Relaxed structures from a DFT study of these cases:
- interstitial Cl in Ru2Si (Pnma)
- Cl on Si's site in Ru2Si (Pnma)
- Cl on Ru's site in Ru2Si (Pnma)

They can include metastable forms and reference structures, such as a clean host or a free molecule. Learned potentials proposed many of the starting structures, and made any amorphous part.

A periodic cell (ClRu128Si64), relaxed in r2SCAN:
193
Lattice="0 0 -14.7835 -10.5343 -8.0128 -7.3918 -10.5343 8.0128 7.3918" pbc="T T T"
Si -11.568 -7.018 -19.18
Ru -12.289 -5 -18.015
Ru -7.015 -4.971 -18.049
Si -9.491 -5.03 -17.728
Ru -10.6 -7.031 -16.884
Ru -15.863 -3.011 -16.897
Ru -10.615 -3.023 -16.902
Ru -5.37 -3.027 -16.889
Ru -13.248 -2.993 -16.344
Ru -7.989 -3.013 -16.336
Si -12.11 -4.969 -15.535
Si -6.787 -4.942 -15.499
Si -17.38 -1 -15.485
Si -12.127 -0.991 -15.486
Si -6.836 -1.01 -15.509
Si -1.567 -0.995 -15.499
Ru -14.931 -0.992 -15.272
Ru -9.674 -1.003 -15.273
Ru -4.35 -1.003 -15.311
Ru -9.664 -5.027 -15.226
Ru -11.59 -6.918 -14.27
Ru -16.697 -3.001 -14.289
Ru -11.424 -2.995 -14.286
Ru -6.102 -2.976 -14.287
Si -14.249 -2.993 -14.061
Si -8.987 -2.994 -14.054
Ru -13.117 -4.978 -13.205
Ru -7.777 -4.913 -13.187
Ru -18.365 -0.999 -13.206
Ru -13.103 -0.999 -13.208
Ru -7.826 -1.01 -13.216
Ru -2.566 -1.006 -13.222
Ru -10.458 -1.004 -12.655
Ru -5.193 -1.008 -12.661
Ru -10.463 -5.019 -12.646
Ru -15.739 -0.996 -12.647
Si -16.878 -2.964 -11.784
Si -11.59 -3.01 -11.814
Si -6.324 -3.008 -11.807
Si -16.897 0.963 -11.794
Si -11.571 0.995 -11.807
Si -6.332 0.993 -11.821
Si -11.66 -6.978 -11.744
Ru -14.047 -2.998 -11.575
Ru -8.788 -2.998 -11.555
Ru -19.336 1.023 -11.615
Ru -14.027 1.016 -11.59
Ru -8.784 0.99 -11.559
Ru -3.505 0.998 -11.602
Ru -12.315 -4.99 -10.596
Ru -7.026 -5.021 -10.604
Ru -12.278 -1.006 -10.602
Ru -7.021 -1.007 -10.602
Ru -1.733 -1.008 -10.607
Ru -12.316 2.957 -10.571
Ru -6.993 3.002 -10.596
Ru -17.664 -0.999 -10.545
Si -9.472 -5.033 -10.375
Si -14.723 -0.991 -10.392
Si -9.485 -1.001 -10.356
Si -4.211 -1.002 -10.388
Si -14.766 2.995 -10.361
Si -9.453 3.016 -10.374
Si -4.218 2.998 -10.37
Ru -10.6 5.09 -9.624
Ru -10.608 -7.052 -9.544
Ru -15.865 -2.984 -9.526
Ru -10.61 -3.018 -9.523
Ru -5.351 -3.021 -9.532
Ru -15.864 0.986 -9.538
Ru -10.608 1.006 -9.515
Ru -5.357 1 -9.541
Ru -13.231 -3.001 -8.959
Ru -7.989 -3.015 -8.968
Ru -13.231 0.984 -8.958
Ru -7.985 1.01 -8.968
Ru -2.764 1.084 -9.017
Ru -18.459 1.189 -9.041
Ru -13.25 4.967 -8.968
Ru -7.963 5.017 -8.975
Ru -19.479 -1.023 -8.311
Si -17.135 -1.005 -8.154
Si -2.101 -0.982 -8.171
Si -12.097 -4.991 -8.122
Si -6.836 -5.002 -8.123
Si -12.106 -1.006 -8.106
Si -6.937 -1.001 -8.097
Si -12.104 2.983 -8.109
Si -6.843 3.003 -8.113
Ru -9.667 -5.032 -7.905
Ru -14.817 -1.001 -7.886
Ru -9.658 -1.003 -7.879
Ru -4.465 -1.004 -7.895
Ru -14.898 2.981 -7.873
Ru -9.669 3.034 -7.922
Ru -4.405 3.01 -7.878
Ru -9.655 7.009 -7.857
Ru -11.411 5.003 -6.953
Ru -11.423 -7.004 -6.92
Ru -16.672 -3.031 -6.92
Ru -11.41 -3.001 -6.906
Ru -6.167 -3.001 -6.916
Ru -16.659 1.026 -6.927
Ru -11.413 0.996 -6.905
Ru -6.153 0.998 -6.92
Si -14.205 -2.998 -6.653
Si -8.972 -3.013 -6.676
Si -8.975 1.014 -6.684
Si -3.708 1.011 -6.687
Si -19.198 1.127 -6.698
Si -14.2 5.003 -6.68
Si -8.943 4.997 -6.689
Si -14.184 0.998 -6.649
Ru -13.079 -5.003 -5.833
Ru -7.834 -4.985 -5.847
Ru -18.325 -1.01 -5.83
Ru -13.065 -1.004 -5.793
Ru -7.861 -1 -5.812
Ru -2.652 -1.01 -5.771
Ru -13.076 3.011 -5.82
Ru -7.835 2.978 -5.847
Ru -10.464 -5.002 -5.264
Ru -15.706 -0.996 -5.302
Ru -10.458 -1.003 -5.256
Ru -5.238 -1.003 -5.298
Ru -15.702 3.008 -5.253
Ru -10.461 3.004 -5.273
Ru -5.21 3.029 -5.273
Ru -10.49 7.006 -5.34
Si -6.338 0.977 -4.451
Si -16.773 -3.016 -4.423
Si -11.582 -2.991 -4.416
Si -6.34 -2.983 -4.444
Si -16.84 1.007 -4.437
Si -11.574 0.994 -4.414
Si -11.58 5.011 -4.425
Ru -14.04 -3.007 -4.169
Ru -8.793 -3.012 -4.165
Ru -19.293 0.991 -4.225
Ru -14.027 1.004 -4.169
Ru -8.793 1.004 -4.168
Ru -3.566 1.014 -4.19
Ru -14.039 5.008 -4.185
Ru -8.782 4.986 -4.228
Ru -7.009 2.963 -3.264
Ru -17.419 -1.002 -3.195
Ru -12.277 -0.998 -3.188
Ru -7.031 -1.004 -3.203
Ru -12.272 3.001 -3.22
Si -9.614 7.008 -3.18
Ru -1.996 -0.994 -3.098
Si -14.737 -0.997 -2.986
Si -9.492 -1.004 -2.967
Si -4.394 -0.991 -3.018
Si -14.728 3.007 -2.966
Si -9.485 3.017 -2.965
Si -4.228 3.014 -2.979
Si -19.732 -0.986 -2.807
Ru -15.864 1.021 -2.125
Ru -10.609 1.013 -2.118
Ru -5.366 1.027 -2.119
Ru -10.587 5.006 -2.12
Ru -18.501 0.997 -1.578
Ru -13.235 1.024 -1.553
Ru -7.981 0.999 -1.554
Ru -2.719 1.047 -1.575
Ru -7.932 4.797 -1.643
Ru -13.259 4.939 -1.578
Si -6.793 2.931 -0.702
Si -12.069 3.029 -0.705
Ru -14.937 3 -0.48
Ru -9.646 2.995 -0.46
Ru -4.371 3.028 -0.489
Ru -16.695 1.004 0.488
Ru -11.42 1.009 0.504
Ru -6.101 0.96 0.488
Cl -10.546 7.16 0.454
Ru -11.416 5.059 0.554
Si -19.482 1.007 0.701
Si -14.24 1.004 0.729
Si -8.976 0.981 0.735
Si -3.66 1.007 0.7
Si -8.796 4.907 0.707
Si -14.27 5.003 0.714
Ru -7.784 2.93 1.591
Ru -13.092 3.027 1.565
Ru -15.743 2.982 2.119
Ru -10.446 3.006 2.142
Ru -5.166 2.987 2.122
Ru -10.549 6.833 2.628
Si -11.787 4.883 3.006
Ru -14.154 5.001 3.215
Ru -8.653 4.979 3.181

A periodic cell (ClRu128Si64), relaxed in r2SCAN:
193
Lattice="0 0 -14.7835 -10.5343 -8.0128 -7.3918 -10.5343 8.0128 7.3918" pbc="T T T"
Si -11.608 -7.009 -19.199
Ru -12.292 -5.004 -17.987
Ru -7.017 -5.003 -17.992
Si -9.468 -5.001 -17.745
Ru -10.6 -7.01 -16.926
Ru -15.87 -3.051 -16.897
Ru -10.615 -3.007 -16.91
Ru -5.356 -3.011 -16.903
Ru -13.253 -2.995 -16.355
Ru -7.981 -3.005 -16.345
Si -12.124 -4.989 -15.51
Si -6.817 -4.999 -15.519
Si -12.116 -1.002 -15.519
Si -6.856 -1.002 -15.507
Si -17.499 -1.002 -15.435
Ru -9.667 -5.003 -15.269
Ru -14.998 -1.002 -15.292
Ru -9.666 -1.002 -15.278
Ru -4.372 -1.002 -15.252
Si -1.878 -1.002 -15.324
Ru -11.392 -6.991 -14.329
Ru -16.698 -3.005 -14.281
Ru -11.435 -2.997 -14.304
Ru -6.119 -2.987 -14.308
Si -14.244 -2.996 -14.075
Si -8.994 -2.986 -14.068
Ru -7.81 -4.937 -13.259
Ru -13.095 -5.012 -13.216
Ru -13.112 -1.002 -13.237
Ru -7.832 -1.002 -13.228
Ru -18.329 -1.002 -13.108
Ru -2.586 -1.002 -13.099
Ru -10.459 -4.968 -12.665
Ru -10.471 -1.002 -12.666
Ru -15.718 -1.002 -12.648
Ru -5.203 -1.002 -12.646
Si -11.617 -7 -11.886
Si -16.837 -3.007 -11.798
Si -11.606 -2.993 -11.818
Si -6.326 -2.999 -11.817
Si -16.837 1.004 -11.798
Si -11.606 0.989 -11.818
Si -6.326 0.996 -11.817
Ru -14.059 -3.009 -11.585
Ru -8.769 -2.969 -11.586
Ru -19.291 1.013 -11.56
Ru -14.059 1.006 -11.585
Ru -8.769 0.966 -11.586
Ru -3.519 1.008 -11.553
Ru -12.308 -4.996 -10.623
Ru -6.989 -4.998 -10.613
Ru -17.52 -1.002 -10.563
Ru -12.301 -1.002 -10.614
Ru -7.027 -1.002 -10.593
Ru -12.308 2.993 -10.623
Ru -6.989 2.995 -10.613
Ru -1.781 -1.002 -10.539
Si -14.745 -1.002 -10.374
Si -9.494 -1.002 -10.366
Si -4.222 -1.002 -10.368
Si -14.751 3.016 -10.375
Si -4.207 2.999 -10.359
Si -9.413 -4.909 -10.34
Si -9.413 2.906 -10.34
Ru -10.653 -6.778 -9.519
Ru -15.864 -3.016 -9.517
Ru -10.621 -2.992 -9.52
Ru -5.342 -2.999 -9.515
Ru -15.864 1.013 -9.517
Ru -10.621 0.989 -9.52
Ru -5.342 0.996 -9.515
Ru -10.653 4.774 -9.519
Ru -13.24 -3.012 -8.968
Ru -7.98 -3.013 -8.964
Ru -18.496 1.013 -8.96
Ru -13.24 1.009 -8.968
Ru -7.98 1.01 -8.964
Ru -13.264 4.982 -8.968
Ru -7.984 4.974 -8.951
Ru -2.706 1.013 -8.947
Si -12.119 -5.005 -8.101
Si -6.837 -5.012 -8.117
Si -17.338 -1.002 -8.128
Si -12.114 -1.002 -8.123
Si -6.852 -1.002 -8.114
Si -1.561 -1.002 -8.095
Si -12.119 3.002 -8.101
Si -6.837 3.009 -8.117
Ru -14.897 -1.002 -7.897
Ru -9.654 -1.002 -7.879
Ru -4.399 -1.002 -7.892
Ru -14.91 3.005 -7.874
Ru -4.39 2.998 -7.866
Ru -9.661 -4.984 -7.838
Ru -9.661 2.981 -7.838
Ru -9.567 7.011 -7.622
Ru -11.427 -7.029 -6.898
Ru -16.673 -3.013 -6.904
Ru -11.416 -3.002 -6.906
Ru -6.155 -3.002 -6.915
Ru -16.673 1.009 -6.904
Ru -11.416 0.999 -6.906
Ru -6.155 0.999 -6.915
Ru -11.427 5.026 -6.898
Si -14.216 -3.002 -6.67
Si -8.956 -2.981 -6.658
Si -19.455 1.017 -6.697
Si -14.216 0.998 -6.67
Si -8.956 0.978 -6.658
Si -3.709 1 -6.668
Si -14.211 5.008 -6.654
Si -8.927 4.962 -6.629
Ru -18.315 -1.002 -5.859
Ru -2.58 -1.002 -5.855
Ru -13.086 -5.01 -5.815
Ru -7.817 -4.975 -5.81
Ru -13.079 -1.002 -5.824
Ru -7.822 -1.002 -5.818
Ru -13.086 3.007 -5.815
Ru -7.817 2.972 -5.81
Ru -15.682 -1.002 -5.293
Ru -10.453 -1.002 -5.27
Ru -5.211 -1.002 -5.281
Ru -15.713 3.019 -5.276
Ru -5.191 2.991 -5.262
Ru -10.452 -5.008 -5.249
Ru -10.452 3.005 -5.249
Ru -10.46 7.011 -5.176
Si -16.796 -3.016 -4.426
Si -11.583 -3.005 -4.418
Si -6.332 -3.001 -4.421
Si -16.796 1.013 -4.426
Si -11.583 1.002 -4.418
Si -6.332 0.998 -4.421
Si -11.608 5.006 -4.415
Ru -14.043 -3.011 -4.178
Ru -8.784 -2.998 -4.17
Ru -14.043 1.008 -4.178
Ru -8.784 0.995 -4.17
Ru -3.515 0.979 -4.183
Ru -19.285 1.167 -4.241
Ru -14.053 5.001 -4.161
Ru -8.757 4.996 -4.168
Si -19.449 -1.002 -3.721
Ru -12.274 -1.002 -3.219
Ru -7.025 -1.002 -3.209
Ru -1.83 -1.002 -3.234
Ru -12.292 3.001 -3.203
Ru -7.017 3 -3.208
Ru -17.311 -1.002 -3.117
Si -14.701 -1.002 -2.971
Si -9.487 -1.002 -2.972
Si -4.307 -1.002 -2.982
Si -14.742 3.01 -2.967
Si -9.468 2.997 -2.962
Si -4.216 2.993 -2.983
Si -9.428 7.011 -2.957
Ru -15.87 1.048 -2.113
Ru -10.615 1.003 -2.126
Ru -5.356 1.008 -2.12
Ru -10.6 5.007 -2.142
Ru -18.518 1.035 -1.559
Ru -13.253 0.992 -1.571
Ru -7.981 1.002 -1.562
Ru -2.729 1.028 -1.576
Ru -13.24 4.997 -1.555
Ru -7.962 4.996 -1.568
Si -12.124 2.986 -0.726
Si -6.817 2.996 -0.736
Ru -14.924 3.012 -0.475
Ru -9.667 3 -0.485
Ru -4.376 3.005 -0.482
Ru -9.635 7.011 -0.503
Ru -16.698 1.001 0.503
Ru -11.435 0.994 0.479
Ru -6.119 0.984 0.476
Ru -11.392 4.988 0.455
Si -14.244 0.993 0.709
Si -8.994 0.983 0.716
Si -3.677 1.002 0.738
Si -14.244 5.009 0.724
Si -8.921 4.992 0.695
Si -19.461 1.048 0.763
Ru -7.81 2.934 1.525
Ru -13.095 3.009 1.567
Ru -10.498 7.011 1.995
Ru -15.725 3.019 2.129
Ru -10.459 2.965 2.119
Ru -5.179 2.99 2.116
Si -11.617 4.997 2.898
Ru -8.751 4.843 3.151
Ru -14.05 5.031 3.209
Cl -10.377 7.011 5.144

A periodic cell (ClRu128Si64), relaxed in r2SCAN:
193
Lattice="0 0 -14.7835 -10.5343 -8.0128 -7.3918 -10.5343 8.0128 7.3918" pbc="T T T"
Si -11.587 -6.998 -19.199
Ru -12.296 -5.03 -17.975
Ru -7.026 -5.002 -18.009
Si -9.465 -4.996 -17.771
Ru -10.591 -7.013 -16.917
Ru -15.876 -2.984 -16.918
Ru -10.613 -2.999 -16.926
Ru -5.327 -3.037 -16.915
Ru -13.249 -3.01 -16.361
Ru -7.969 -2.998 -16.356
Si -12.095 -5.017 -15.519
Si -6.814 -4.999 -15.53
Si -17.354 -0.974 -15.499
Si -12.126 -0.984 -15.525
Si -6.845 -0.99 -15.485
Ru -9.643 -5.004 -15.294
Ru -14.912 -0.999 -15.266
Ru -9.662 -1.005 -15.261
Ru -4.38 -1.018 -15.265
Si -1.725 -1 -15.312
Ru -11.347 -6.994 -14.31
Ru -16.697 -2.976 -14.308
Ru -11.424 -2.979 -14.349
Ru -6.146 -3 -14.306
Si -14.231 -3.006 -14.07
Si -8.938 -2.998 -14.078
Ru -13.108 -5.018 -13.253
Ru -18.39 -0.987 -13.252
Ru -7.79 -4.996 -13.238
Ru -13.096 -1.003 -13.219
Ru -7.827 -1.008 -13.208
Ru -2.599 -1.014 -13.151
Ru -10.394 -4.822 -12.728
Ru -15.747 -0.986 -12.666
Ru -10.46 -1.019 -12.651
Ru -5.201 -1.011 -12.642
Si -11.072 -6.768 -11.81
Si -16.894 -2.973 -11.805
Si -11.671 -2.976 -11.834
Si -6.297 -3.009 -11.801
Si -16.868 1.015 -11.81
Si -11.596 0.971 -11.821
Si -6.294 1.007 -11.777
Ru -14.091 -2.984 -11.594
Ru -8.723 -2.98 -11.581
Ru -19.326 1.011 -11.593
Ru -14.051 1.024 -11.588
Ru -8.738 0.952 -11.575
Ru -3.527 1.011 -11.561
Ru -12.32 -5.031 -10.679
Ru -6.998 -5.034 -10.615
Ru -17.582 -0.979 -10.608
Ru -12.319 -1.001 -10.597
Ru -6.98 -1.003 -10.553
Ru -1.755 -0.997 -10.638
Ru -12.262 2.971 -10.614
Ru -7.009 3.029 -10.591
Si -9.424 -4.965 -10.365
Si -14.766 -0.979 -10.384
Si -9.464 -1.022 -10.358
Si -4.199 -0.996 -10.373
Si -9.428 2.913 -10.389
Si -4.192 3.028 -10.356
Si -14.682 3.069 -10.399
Ru -10.63 -3.025 -9.553
Ru -10.589 -6.904 -9.482
Ru -5.349 -3.051 -9.512
Ru -15.905 -2.957 -9.513
Ru -15.859 1.036 -9.534
Ru -10.609 0.977 -9.524
Ru -5.348 1.043 -9.512
Ru -10.565 4.768 -9.445
Ru -13.258 -3.024 -8.978
Ru -8.006 -3.036 -8.988
Ru -18.488 1.033 -8.982
Ru -13.239 1.008 -8.963
Ru -7.996 1.025 -8.965
Ru -7.974 5.018 -8.959
Ru -2.706 0.958 -8.934
Ru -13.231 4.946 -8.915
Si -12.137 -5.038 -8.169
Si -6.851 -5.017 -8.13
Si -17.366 -0.997 -8.118
Si -12.12 -1.008 -8.125
Si -7.041 -0.994 -8.066
Si -12.103 2.988 -8.095
Si -6.873 3.012 -8.1
Ru -4.639 -1.001 -7.994
Ru -9.8 7.001 -7.977
Ru -9.668 -4.99 -7.85
Ru -14.909 -0.993 -7.889
Ru -9.655 -1.022 -7.873
Ru -14.913 2.991 -7.867
Ru -4.437 3.035 -7.898
Ru -9.636 2.954 -7.816
Ru -11.455 -6.99 -6.891
Ru -16.68 -3.011 -6.917
Ru -11.431 -3.018 -6.935
Ru -6.25 -3.007 -6.914
Ru -16.675 1 -6.914
Ru -11.416 0.988 -6.907
Ru -6.202 1.008 -6.887
Ru -11.408 4.985 -6.855
Si -14.213 -2.993 -6.679
Si -19.432 1.013 -6.677
Si -14.211 0.996 -6.668
Si -3.786 1.053 -6.743
Si -8.972 5.05 -6.703
Si -8.975 -3.002 -6.649
Si -8.966 0.961 -6.634
Si -14.248 5 -6.625
Ru -2.629 -1.174 -6.403
Ru -13.101 -5.004 -5.828
Ru -7.84 -5.032 -5.829
Ru -18.326 -1.012 -5.791
Ru -13.086 -1.006 -5.829
Ru -7.841 -1.009 -5.777
Ru -13.09 3.001 -5.807
Ru -7.85 3.031 -5.815
Ru -10.467 -4.98 -5.258
Ru -15.7 -1.011 -5.284
Ru -10.473 -1.011 -5.258
Ru -5.202 -1.016 -5.314
Ru -15.705 3.018 -5.272
Ru -5.241 3.084 -5.29
Ru -10.474 7.02 -5.288
Ru -10.468 2.972 -5.236
Cl -2.199 -0.178 -4.513
Si -16.857 -2.99 -4.426
Si -11.612 -3.013 -4.424
Si -6.341 -2.992 -4.414
Si -16.768 0.993 -4.418
Si -11.607 1.007 -4.402
Si -6.351 1.005 -4.411
Si -11.577 4.995 -4.401
Ru -14.047 -2.999 -4.187
Ru -8.774 -3.002 -4.181
Ru -19.249 1.022 -4.177
Ru -14.052 0.998 -4.181
Ru -8.777 0.998 -4.166
Ru -3.847 1.198 -4.175
Ru -8.8 5.012 -4.2
Ru -14.038 4.997 -4.122
Ru -17.51 -0.995 -3.202
Ru -12.297 -1.002 -3.212
Ru -7.003 -1.003 -3.2
Ru -12.296 3.031 -3.161
Ru -7.03 3.01 -3.21
Si -14.742 -1.001 -2.977
Si -9.48 -1.001 -2.971
Si -4.435 -0.97 -2.954
Si -14.735 2.978 -2.969
Si -9.472 3.002 -2.972
Si -9.493 7.015 -3.018
Si -4.231 3.111 -2.878
Ru -15.869 0.985 -2.114
Ru -10.616 0.996 -2.123
Ru -5.422 1.049 -2.054
Ru -10.601 5.024 -2.117
Ru -18.511 0.994 -1.552
Ru -13.245 1.013 -1.572
Ru -2.744 0.959 -1.625
Ru -7.968 4.993 -1.586
Ru -7.996 0.987 -1.543
Ru -13.241 5.093 -1.445
Si -11.799 7.027 -0.931
Si -12.097 3.014 -0.707
Si -6.86 2.986 -0.716
Ru -14.934 2.973 -0.499
Ru -9.63 2.996 -0.497
Ru -4.4 3.01 -0.455
Ru -9.495 7.015 -0.508
Ru -16.659 1.031 0.51
Ru -11.422 0.993 0.476
Ru -6.139 0.999 0.533
Ru -11.278 4.976 0.501
Si -19.555 0.963 0.693
Si -14.206 1.004 0.723
Si -8.968 0.995 0.736
Si -3.665 0.993 0.695
Si -8.865 4.989 0.723
Si -14.431 4.888 0.778
Ru -13.067 3.016 1.573
Ru -7.803 2.987 1.58
Ru -10.422 2.942 2.11
Ru -5.186 3.02 2.148
Ru -15.711 3.059 2.139
Ru -10.388 6.983 2.115
Si -11.464 4.924 2.977
Ru -8.786 4.981 3.232
Ru -13.909 5.127 3.21
Si -9.364 7.014 4.426
Ru -11.801 6.846 4.57

A periodic cell (ClRu128Si63), relaxed in r2SCAN:
192
Lattice="0 0 -14.7835 -10.5343 -8.0128 -7.3918 -10.5343 8.0128 7.3918" pbc="T T T"
Si -11.586 -7.012 -19.198
Ru -12.285 -5.009 -17.992
Ru -7.026 -5.011 -17.996
Si -9.48 -5.008 -17.762
Ru -10.607 -7.013 -16.906
Ru -15.863 -3.005 -16.9
Ru -10.603 -3.005 -16.914
Ru -5.335 -3.005 -16.916
Ru -7.971 -3.005 -16.361
Ru -13.231 -3.005 -16.348
Si -12.102 -5.012 -15.5
Si -6.84 -5.008 -15.513
Si -17.378 -1.002 -15.49
Si -12.102 -0.998 -15.5
Si -6.84 -1.001 -15.513
Si -1.583 -0.989 -15.495
Ru -9.648 -5.004 -15.274
Ru -14.929 -1.009 -15.275
Ru -9.648 -1.006 -15.274
Ru -4.382 -1 -15.267
Ru -11.396 -7.014 -14.29
Ru -16.674 -3.005 -14.289
Ru -11.402 -3.005 -14.297
Ru -6.148 -3.005 -14.306
Si -14.22 -3.005 -14.064
Si -8.948 -3.005 -14.067
Ru -13.094 -5.005 -13.214
Ru -7.825 -5.005 -13.218
Ru -18.364 -1.005 -13.208
Ru -13.094 -1.004 -13.214
Ru -7.825 -1.005 -13.218
Ru -2.56 -1.001 -13.21
Ru -10.461 -5.014 -12.658
Ru -15.73 -0.996 -12.653
Ru -10.461 -0.996 -12.658
Ru -5.194 -1.008 -12.654
Si -11.607 -7.011 -11.812
Si -16.866 -3.005 -11.808
Si -11.593 -3.005 -11.815
Si -6.334 -3.005 -11.81
Si -16.863 1.005 -11.809
Si -11.607 1.001 -11.812
Si -6.327 0.994 -11.814
Ru -14.051 -3.005 -11.574
Ru -8.787 -3.005 -11.575
Ru -19.319 0.998 -11.573
Ru -14.056 0.999 -11.566
Ru -8.781 1.009 -11.587
Ru -3.507 0.999 -11.569
Ru -12.292 -5.006 -10.606
Ru -7.033 -5.011 -10.602
Ru -17.556 -1.002 -10.599
Ru -12.292 -1.004 -10.606
Ru -7.033 -0.999 -10.602
Ru -1.753 -1.002 -10.597
Ru -12.319 3.003 -10.587
Ru -6.975 2.999 -10.593
Si -9.485 -5.015 -10.371
Si -14.75 -1.005 -10.364
Si -9.485 -0.994 -10.371
Si -4.207 -1.006 -10.367
Si -14.768 3.015 -10.375
Si -4.205 3.002 -10.367
Si -9.393 2.998 -10.336
Ru -10.612 -7.022 -9.526
Ru -15.88 -3.005 -9.515
Ru -10.612 -3.005 -9.523
Ru -5.348 -3.005 -9.523
Ru -15.877 1.005 -9.516
Ru -10.612 1.012 -9.526
Ru -5.337 0.99 -9.519
Ru -10.597 5.008 -9.542
Ru -13.245 -3.005 -8.961
Ru -7.983 -3.005 -8.967
Ru -18.509 0.994 -8.959
Ru -13.243 0.993 -8.963
Ru -7.974 1.011 -8.964
Ru -2.705 1.005 -8.953
Ru -13.242 5.008 -8.942
Ru -7.964 5.008 -8.95
Si -12.111 -5.007 -8.114
Si -6.854 -5.008 -8.117
Si -17.378 -1.003 -8.105
Si -12.111 -1.003 -8.114
Si -6.854 -1.002 -8.117
Si -1.569 -0.999 -8.127
Si -12.117 2.993 -8.103
Si -6.844 3.005 -8.098
Ru -9.659 -5.016 -7.885
Ru -14.924 -1.003 -7.879
Ru -9.659 -0.994 -7.885
Ru -4.401 -1.004 -7.882
Ru -14.917 3.003 -7.875
Ru -9.664 3.02 -7.876
Ru -4.395 3.012 -7.883
Ru -9.664 6.996 -7.876
Ru -11.411 -7.011 -6.905
Ru -16.679 -3.005 -6.896
Ru -11.411 -3.005 -6.908
Ru -6.16 -3.005 -6.912
Ru -16.677 1.007 -6.908
Ru -11.411 1.001 -6.905
Ru -6.156 0.996 -6.902
Ru -11.416 5.008 -6.908
Si -14.222 -3.005 -6.67
Si -8.961 -3.005 -6.678
Si -19.486 1.007 -6.677
Si -14.221 1 -6.669
Si -8.959 1.011 -6.677
Si -3.721 1.033 -6.679
Si -14.234 5.008 -6.656
Si -8.96 5.008 -6.652
Ru -2.58 -0.926 -5.864
Ru -13.091 -5.009 -5.824
Ru -7.834 -5.012 -5.828
Ru -18.359 -0.995 -5.816
Ru -13.091 -1.001 -5.824
Ru -7.834 -0.998 -5.828
Ru -13.094 3.005 -5.818
Ru -7.83 3.008 -5.816
Ru -10.461 -5.007 -5.266
Ru -15.718 -0.987 -5.272
Ru -10.461 -1.002 -5.266
Ru -5.195 -1.011 -5.272
Ru -15.728 3.011 -5.263
Ru -10.461 3.008 -5.256
Ru -5.196 2.999 -5.262
Ru -10.461 7.008 -5.256
Si -16.785 -3.005 -4.404
Si -11.59 -3.005 -4.417
Si -6.32 -3.005 -4.411
Si -16.861 1.009 -4.422
Si -11.586 1.002 -4.414
Si -6.328 0.998 -4.417
Si -11.581 5.008 -4.406
Ru -14.048 -3.005 -4.179
Ru -8.777 -3.005 -4.189
Ru -19.315 0.994 -4.196
Ru -14.041 1.004 -4.178
Ru -8.785 1.005 -4.181
Ru -3.522 1.004 -4.174
Ru -14.039 5.008 -4.177
Ru -8.79 5.008 -4.162
Ru -17.509 -0.996 -3.201
Ru -12.285 -1 -3.209
Ru -7.026 -0.999 -3.213
Ru -1.784 -1 -3.195
Ru -12.287 3.006 -3.205
Ru -7.021 3.005 -3.207
Si -14.739 -0.999 -2.975
Si -9.48 -1.001 -2.979
Si -4.233 -1.012 -2.983
Si -14.742 3.009 -2.975
Si -9.474 3.008 -2.953
Si -4.216 3.008 -2.972
Si -9.474 7.008 -2.953
Ru -15.871 1.013 -2.128
Ru -10.607 1.003 -2.123
Ru -5.343 0.998 -2.125
Ru -10.62 5.008 -2.096
Ru -18.508 0.993 -1.572
Ru -13.24 0.999 -1.562
Ru -7.975 1.009 -1.567
Ru -2.709 1.01 -1.571
Ru -13.255 5.008 -1.564
Ru -7.978 5.008 -1.553
Si -12.103 3.002 -0.735
Si -6.843 3.006 -0.714
Ru -14.935 3.007 -0.49
Ru -9.661 3.009 -0.465
Ru -4.389 3.006 -0.487
Ru -9.661 7.007 -0.465
Ru -16.69 1.007 0.49
Ru -11.396 1.004 0.494
Ru -6.143 0.996 0.484
Ru -11.463 5.008 0.5
Si -19.493 0.993 0.715
Si -14.255 0.97 0.713
Si -8.952 0.996 0.715
Si -3.686 1.003 0.723
Si -14.239 5.008 0.719
Si -8.982 5.008 0.744
Ru -13.114 2.929 1.528
Ru -7.825 2.998 1.576
Ru -15.729 3.014 2.12
Ru -5.184 2.99 2.119
Ru -10.475 3.035 2.178
Ru -10.475 6.981 2.178
Cl -11.633 5.008 3.11
Ru -14.007 5.008 3.167
Ru -8.665 5.008 3.203
Si -9.393 7.018 4.448
